Relaxed structures: Fm-3m LaBi(100) on Fm-3m CaO(100)

5 cells of LaBi(100) on 10 of CaO(100), with [031] along [01-2]; the film is strained by +2.2% and +2.2% in the plane and −0.4% along its normal. The learned potential PET-MAD placed the film on the substrate, for up to three pairs of terminations. DFT then relaxed up to 6 Å on each side of the interface, with the rest of the substrate held and the rest of the film rigid, and the same atoms of each slab alone.

The interface (20 Bi, 80 Ca, 20 La and 80 O atoms), relaxed in r2SCAN+rVV10:
200
Lattice="3.3892 10.1675 0 -10.1675 3.3892 0 0 0 43.2" pbc="T T F"
Ca -1.694 1.692 6.608
O -6.779 3.386 6.639
O -3.39 3.386 6.639
O -0.001 3.386 6.639
Ca -8.472 5.081 6.608
Ca -5.083 5.081 6.608
Ca -1.694 5.081 6.608
O -6.779 6.775 6.639
O -3.39 6.775 6.639
O -0.001 6.775 6.639
Ca -8.472 8.47 6.608
Ca -5.083 8.47 6.608
Ca -1.694 8.47 6.608
Ca 1.696 8.47 6.608
O -6.779 10.165 6.639
O -3.39 10.165 6.639
O -0.001 10.165 6.639
O 3.389 10.165 6.639
Ca -5.083 11.859 6.608
Ca -1.694 11.859 6.608
Ca 0.001 -0.001 8.974
O -5.085 1.694 8.984
O -1.695 1.694 8.984
Ca -6.778 3.388 8.974
Ca -3.389 3.388 8.974
Ca 0.001 3.388 8.974
O -8.474 5.084 8.984
O -5.085 5.084 8.984
O -1.695 5.084 8.984
O 1.694 5.084 8.984
Ca -6.778 6.777 8.974
Ca -3.389 6.777 8.974
Ca 0.001 6.777 8.974
O -5.085 8.473 8.984
O -1.695 8.473 8.984
O 1.694 8.473 8.984
Ca -6.778 10.166 8.974
Ca -3.389 10.166 8.974
Ca 0.001 10.166 8.974
O -5.085 11.862 8.984
O 0 0 11.366
Ca -5.084 1.695 11.366
Ca -1.695 1.695 11.366
O -6.778 3.389 11.366
O -3.389 3.389 11.366
O 0 3.389 11.366
Ca -8.473 5.084 11.366
Ca -5.084 5.084 11.366
Ca -1.695 5.084 11.366
Ca 1.695 5.084 11.366
O -6.778 6.778 11.366
O -3.389 6.778 11.366
O 0 6.778 11.366
Ca -5.084 8.473 11.366
Ca -1.695 8.473 11.366
Ca 1.695 8.473 11.366
O -6.778 10.168 11.366
O -3.389 10.168 11.366
O 0 10.167 11.366
Ca -5.084 11.862 11.366
Ca 0 0 13.762
O -5.084 1.695 13.762
O -1.695 1.695 13.762
Ca -6.778 3.389 13.762
Ca -3.389 3.389 13.762
Ca 0 3.389 13.762
O -8.473 5.084 13.762
O -5.084 5.084 13.762
O -1.695 5.084 13.762
O 1.695 5.084 13.762
Ca -6.778 6.778 13.762
Ca -3.389 6.778 13.762
Ca 0 6.778 13.762
O -5.084 8.473 13.762
O -1.695 8.473 13.762
O 1.695 8.473 13.762
Ca -6.778 10.168 13.762
Ca -3.389 10.168 13.762
Ca 0 10.167 13.762
O -5.084 11.862 13.762
O 0 0 16.159
Ca -5.084 1.695 16.159
Ca -1.695 1.695 16.159
O -6.778 3.389 16.159
O -3.389 3.389 16.159
O 0 3.389 16.159
Ca -8.473 5.084 16.159
Ca -5.084 5.084 16.159
Ca -1.695 5.084 16.159
Ca 1.695 5.084 16.159
O -6.778 6.778 16.159
O -3.389 6.778 16.159
O 0 6.778 16.159
Ca -5.084 8.473 16.159
Ca -1.695 8.473 16.159
Ca 1.695 8.473 16.159
O -6.778 10.168 16.159
O -3.389 10.168 16.159
O 0 10.167 16.159
Ca -5.084 11.862 16.159
Ca 0 0 18.555
O -5.084 1.695 18.555
O -1.695 1.695 18.555
Ca -6.778 3.389 18.555
Ca -3.389 3.389 18.555
Ca 0 3.389 18.555
O -8.473 5.084 18.555
O -5.084 5.084 18.555
O -1.695 5.084 18.555
O 1.695 5.084 18.555
Ca -6.778 6.778 18.555
Ca -3.389 6.778 18.555
Ca 0 6.778 18.555
O -5.084 8.473 18.555
O -1.695 8.473 18.555
O 1.695 8.473 18.555
Ca -6.778 10.168 18.555
Ca -3.389 10.168 18.555
Ca 0 10.167 18.555
O -5.084 11.862 18.555
Ca -1.686 1.693 20.928
O -6.761 3.391 20.938
Ca -1.701 5.088 20.932
O -6.789 6.776 20.939
Ca -5.093 8.461 20.88
Ca -1.691 8.465 20.944
Ca 1.691 8.482 20.934
O -6.791 10.169 20.889
O -3.373 10.165 20.895
Ca -5.068 11.87 20.873
O -0.018 0.044 20.958
Ca -5.066 1.691 20.971
Ca -8.461 5.092 20.975
Ca -5.091 5.076 20.986
Ca 1.68 5.085 20.965
O -3.368 6.734 20.97
O -0.034 6.746 20.981
O 0.036 10.202 20.982
O -3.324 3.386 21.084
O -0.063 3.394 21.075
O -5.112 8.503 23.109
O -5.056 11.831 23.094
O -1.732 8.483 23.208
O 1.739 8.472 23.189
Ca -6.729 10.183 23.203
Ca -3.441 10.157 23.219
Ca -6.812 3.335 23.344
O -8.431 5.09 23.273
O -5.125 5.072 23.301
O 1.709 5.14 23.265
Ca -6.751 6.83 23.348
O -1.7 11.807 23.278
Ca -6.674 13.438 23.35
Ca -3.484 6.897 23.381
Ca 0.074 6.868 23.426
Ca -0.056 10.079 23.43
Ca -3.552 3.397 23.571
Ca 0.167 3.379 23.556
O -1.559 1.527 24.1
O -1.782 5.237 24.098
La -1.373 1.133 26.355
La -1.892 5.605 26.365
Bi -4.679 7.777 26.579
Bi 0.074 8.443 26.604
Bi -5.329 12.501 26.551
Bi 0.855 3.694 26.729
Bi -4.094 3.031 26.751
La -6.695 5.057 26.852
La -7.394 9.792 26.901
La -2.613 10.48 26.892
La 0.082 8.443 29.946
Bi -1.286 0.981 29.958
La -3.91 3.042 29.993
La 0.688 3.675 29.984
Bi -6.694 5.054 30.036
Bi -1.933 5.736 29.963
La -4.607 7.713 29.964
Bi -7.361 9.791 30.045
Bi -2.637 10.484 30.042
La -5.39 12.56 29.958
Bi -3.987 3.018 33.25
Bi 0.758 3.696 33.25
Bi -4.665 7.763 33.25
Bi 0.08 8.441 33.25
Bi -5.343 12.508 33.25
La -1.268 0.99 33.324
La -6.691 5.056 33.324
La -1.946 5.734 33.324
La -7.369 9.801 33.324
La -2.624 10.479 33.324
La -3.985 3.027 36.441
La 0.76 3.704 36.441
La -4.663 7.772 36.441
La 0.082 8.449 36.441
La -5.34 12.516 36.441
Bi -1.273 0.988 36.591
Bi -6.696 5.055 36.591
Bi -1.951 5.733 36.591
Bi -7.373 9.8 36.591
Bi -2.628 10.478 36.591

The strained slab of Fm-3m LaBi(100) alone (20 Bi and 20 La atoms), relaxed in r2SCAN+rVV10:
40
Lattice="3.3892 10.1675 0 -10.1675 3.3892 0 0 0 23.04" pbc="T T F"
Bi -3.979 3.021 6.54
Bi 0.766 3.699 6.54
Bi -4.657 7.766 6.54
Bi 0.088 8.444 6.54
Bi -5.335 12.51 6.54
La -1.267 0.987 6.704
La -6.69 5.054 6.704
La -1.945 5.732 6.704
La -7.368 9.799 6.704
La -2.623 10.477 6.704
Bi -1.263 0.983 9.922
La -3.974 3.017 9.854
La 0.77 3.695 9.854
Bi -6.686 5.05 9.922
Bi -1.941 5.728 9.922
La -4.652 7.762 9.854
La 0.093 8.44 9.854
Bi -7.364 9.795 9.922
Bi -2.619 10.473 9.922
La -5.33 12.507 9.854
Bi -3.971 3.007 13.149
Bi 0.774 3.684 13.149
Bi -4.648 7.752 13.149
Bi 0.097 8.429 13.149
Bi -5.326 12.496 13.149
La -1.252 0.978 13.223
La -6.674 5.045 13.223
La -1.929 5.723 13.223
La -7.352 9.79 13.223
La -2.607 10.468 13.223
La -3.968 3.015 16.34
La 0.777 3.693 16.34
La -4.646 7.76 16.34
La 0.099 8.438 16.34
La -5.324 12.505 16.34
Bi -1.256 0.977 16.491
Bi -6.679 5.044 16.491
Bi -1.934 5.721 16.491
Bi -7.356 9.788 16.491
Bi -2.612 10.466 16.491
